Relaxed structures: P63/mmc Mg(10-11) on Cmcm YGe3(021)

7 cells of Mg(10-11) on 3 of YGe3(021), with [10-1-2] along [100]; the film is strained by +2.0% and +1.6% in the plane and −1.4% along its normal. The learned potential PET-MAD placed the film on the substrate, for up to three pairs of terminations. DFT then relaxed up to 6 Å on each side of the interface, with the rest of the substrate held and the rest of the film rigid, and the same atoms of each slab alone.

The interface (Ge72Mg70Y24), relaxed in r2SCAN+rVV10:
166
Lattice="-11.9949 0 0 -5.9974 -11.2173 0 0 0 38.4" pbc="T T F"
Ge -11.997 -7.11 6.724
Ge -7.998 -7.11 6.724
Ge -4 -7.11 6.724
Ge -9.994 -2.237 6.918
Ge -5.995 -2.237 6.918
Ge -1.997 -2.237 6.918
Ge -15.985 -11.17 7.706
Ge -11.986 -11.17 7.706
Ge -7.988 -11.17 7.706
Y -13.995 -5.082 7.685
Y -9.997 -5.082 7.685
Y -5.999 -5.082 7.685
Y -13.991 -8.957 8.172
Y -9.993 -8.957 8.172
Y -5.995 -8.957 8.172
Ge -11.996 -3.065 8.484
Ge -7.998 -3.065 8.484
Ge -4 -3.065 8.484
Ge -11.995 -6.78 9.159
Ge -7.996 -6.78 9.159
Ge -3.998 -6.78 9.159
Ge -11.986 -0.698 9.209
Ge -7.987 -0.698 9.209
Ge -3.989 -0.698 9.209
Ge -15.992 -8.935 10.435
Ge -11.994 -8.935 10.435
Ge -7.996 -8.935 10.435
Ge -9.99 -3.711 10.354
Ge -5.992 -3.711 10.354
Ge -1.993 -3.711 10.354
Y -13.995 -6.526 11.334
Y -9.997 -6.526 11.334
Y -5.999 -6.526 11.334
Ge -10 -1.432 11.305
Ge -6.001 -1.432 11.305
Ge -2.003 -1.432 11.305
Y -13.994 -10.514 11.943
Y -9.996 -10.514 11.943
Y -5.997 -10.514 11.943
Ge -11.995 -4.432 12.117
Ge -7.997 -4.432 12.117
Ge -3.998 -4.432 12.117
Ge -15.993 -8.112 12.83
Ge -11.995 -8.112 12.83
Ge -7.997 -8.112 12.83
Ge -11.995 -2.116 12.973
Ge -7.997 -2.116 12.973
Ge -3.998 -2.116 12.973
Ge -13.994 -5.062 13.956
Ge -9.996 -5.062 13.956
Ge -5.997 -5.062 13.956
Ge -15.993 -10.283 14.099
Ge -11.995 -10.283 14.099
Ge -7.997 -10.283 14.099
Ge -9.996 -2.746 14.811
Ge -5.997 -2.746 14.811
Ge -1.999 -2.746 14.811
Y -13.994 -7.881 14.986
Y -9.996 -7.881 14.986
Y -5.997 -7.881 14.986
Ge -12.008 -5.771 15.646
Ge -7.966 -5.762 15.614
Y -11.998 -0.666 15.572
Y -7.992 -0.667 15.56
Y -3.999 -0.653 15.565
Ge -3.98 -5.788 15.653
Ge -15.99 -9.499 16.509
Ge -7.995 -9.46 16.507
Ge -11.987 -9.449 16.506
Ge -4.093 -3.513 16.537
Ge -11.914 -3.503 16.592
Ge -8.027 -3.531 16.64
Ge -13.946 -6.485 17.672
Ge -6.017 -6.53 17.697
Ge -9.963 -0.508 17.702
Ge -1.996 -0.453 17.703
Ge -6.046 -0.41 17.708
Ge -10.065 -6.513 17.866
Ge -14.022 -4.053 18.191
Ge -9.983 -4.069 18.207
Ge -6.003 -4.142 18.365
Y -9.98 -9.396 18.717
Y -5.988 -9.432 18.701
Y -13.984 -9.3 18.673
Y -4.091 -2.011 19.056
Y -11.972 -2.085 19.236
Y -7.957 -2.124 19.249
Ge -7.939 -7.259 19.288
Ge -4.024 -7.208 19.443
Ge -12.017 -7.01 19.585
Ge -3.875 -4.71 19.994
Ge -15.924 -11.121 20.074
Ge -12.057 -11.088 20.127
Ge -1.994 -0.171 20.151
Ge -12.95 -4.647 20.532
Ge -7.699 -5.283 20.837
Mg -10.104 -4.34 21.036
Mg -9.456 -7.482 21.626
Mg -15.492 -9.131 21.724
Mg -6.141 -7.497 21.742
Mg -12.306 -8.951 21.769
Mg -9.744 -10.642 21.889
Mg -14.938 -6.226 21.924
Mg -3.008 -2.69 21.934
Mg -6.104 -10.896 22.005
Mg -9.461 -1.474 22.109
Mg -5.626 -4.348 22.172
Mg -6.143 -1.336 22.311
Mg -12.036 -6.076 22.618
Mg -12.125 -2.86 22.605
Mg -7.923 -6.005 23.944
Mg -7.935 -9.161 24.099
Mg -14.003 -10.856 24.179
Mg -7.892 -2.888 24.219
Mg -13.964 -7.775 24.271
Mg -14.04 -4.463 24.337
Mg -2.017 -1.083 24.277
Mg -16.81 -9.242 24.521
Mg -10.672 -7.738 24.61
Mg -4.739 -6.114 24.564
Mg -10.833 -10.837 24.651
Mg -10.595 -4.439 24.655
Mg -4.721 -2.813 24.655
Mg -10.771 -1.173 24.735
Mg -6.633 -10.848 26.6
Mg -12.631 -9.246 26.6
Mg -6.633 -7.643 26.6
Mg -12.631 -6.041 26.6
Mg -6.633 -4.438 26.6
Mg -12.631 -2.836 26.6
Mg -6.633 -1.233 26.6
Mg -15.405 -10.845 27.02
Mg -9.407 -9.243 27.02
Mg -15.405 -7.641 27.02
Mg -9.407 -6.038 27.02
Mg -3.41 -4.436 27.02
Mg -9.407 -2.833 27.02
Mg -3.41 -1.231 27.02
Mg -11.295 -10.846 28.964
Mg -5.297 -9.244 28.964
Mg -11.295 -7.641 28.964
Mg -5.297 -6.039 28.964
Mg -11.295 -4.436 28.964
Mg -5.297 -2.834 28.964
Mg -11.295 -1.231 28.964
Mg -8.074 -10.843 29.417
Mg -14.072 -9.241 29.417
Mg -8.074 -7.638 29.417
Mg -14.072 -6.036 29.417
Mg -8.074 -4.434 29.417
Mg -2.077 -2.831 29.417
Mg -8.074 -1.229 29.417
Mg -15.974 -10.845 31.388
Mg -9.976 -9.242 31.388
Mg -15.974 -7.64 31.388
Mg -9.976 -6.037 31.388
Mg -3.979 -4.435 31.388
Mg -9.976 -2.832 31.388
Mg -3.979 -1.23 31.388
Mg -12.708 -10.842 31.758
Mg -6.711 -9.239 31.758
Mg -12.708 -7.637 31.758
Mg -6.711 -6.035 31.758
Mg -12.708 -4.432 31.758
Mg -6.711 -2.83 31.758
Mg -0.713 -1.227 31.758

The strained slab of P63/mmc Mg(10-11) alone (Mg70), relaxed in r2SCAN+rVV10:
70
Lattice="-11.9949 0 0 -5.9974 -11.2173 0 0 0 23.04" pbc="T T F"
Mg -9.323 -10.844 6.571
Mg -15.32 -9.242 6.571
Mg -9.323 -7.639 6.571
Mg -3.325 -6.037 6.571
Mg -9.323 -4.434 6.571
Mg -3.325 -2.832 6.571
Mg -9.323 -1.23 6.571
Mg -6.058 -10.843 6.943
Mg -12.056 -9.241 6.943
Mg -6.058 -7.638 6.943
Mg -12.056 -6.035 6.943
Mg -6.058 -4.433 6.943
Mg -12.056 -2.831 6.943
Mg -6.058 -1.228 6.943
Mg -13.96 -10.845 8.913
Mg -7.962 -9.242 8.913
Mg -13.96 -7.64 8.913
Mg -7.962 -6.037 8.913
Mg -13.96 -4.435 8.913
Mg -7.962 -2.832 8.913
Mg -1.965 -1.23 8.913
Mg -10.737 -10.844 9.366
Mg -16.735 -9.242 9.366
Mg -10.737 -7.639 9.366
Mg -4.74 -6.037 9.366
Mg -10.737 -4.434 9.366
Mg -4.74 -2.832 9.366
Mg -10.737 -1.23 9.366
Mg -6.632 -10.847 11.311
Mg -12.629 -9.244 11.311
Mg -6.632 -7.642 11.311
Mg -12.629 -6.039 11.311
Mg -6.632 -4.437 11.311
Mg -12.629 -2.834 11.311
Mg -6.632 -1.232 11.311
Mg -15.403 -10.844 11.73
Mg -9.406 -9.242 11.73
Mg -15.403 -7.639 11.73
Mg -9.406 -6.037 11.73
Mg -3.408 -4.434 11.73
Mg -9.406 -2.832 11.73
Mg -3.408 -1.229 11.73
Mg -11.293 -10.845 13.675
Mg -5.296 -9.242 13.675
Mg -11.293 -7.64 13.675
Mg -5.296 -6.037 13.675
Mg -11.293 -4.435 13.675
Mg -5.296 -2.833 13.675
Mg -11.293 -1.23 13.675
Mg -8.073 -10.842 14.128
Mg -14.07 -9.24 14.128
Mg -8.073 -7.637 14.128
Mg -14.07 -6.035 14.128
Mg -8.073 -4.432 14.128
Mg -2.075 -2.83 14.128
Mg -8.073 -1.227 14.128
Mg -15.972 -10.843 16.099
Mg -9.975 -9.241 16.099
Mg -15.972 -7.638 16.099
Mg -9.975 -6.036 16.099
Mg -3.977 -4.433 16.099
Mg -9.975 -2.831 16.099
Mg -3.977 -1.228 16.099
Mg -12.707 -10.841 16.469
Mg -6.709 -9.238 16.469
Mg -12.707 -7.636 16.469
Mg -6.709 -6.033 16.469
Mg -12.707 -4.431 16.469
Mg -6.709 -2.828 16.469
Mg -0.712 -1.226 16.469
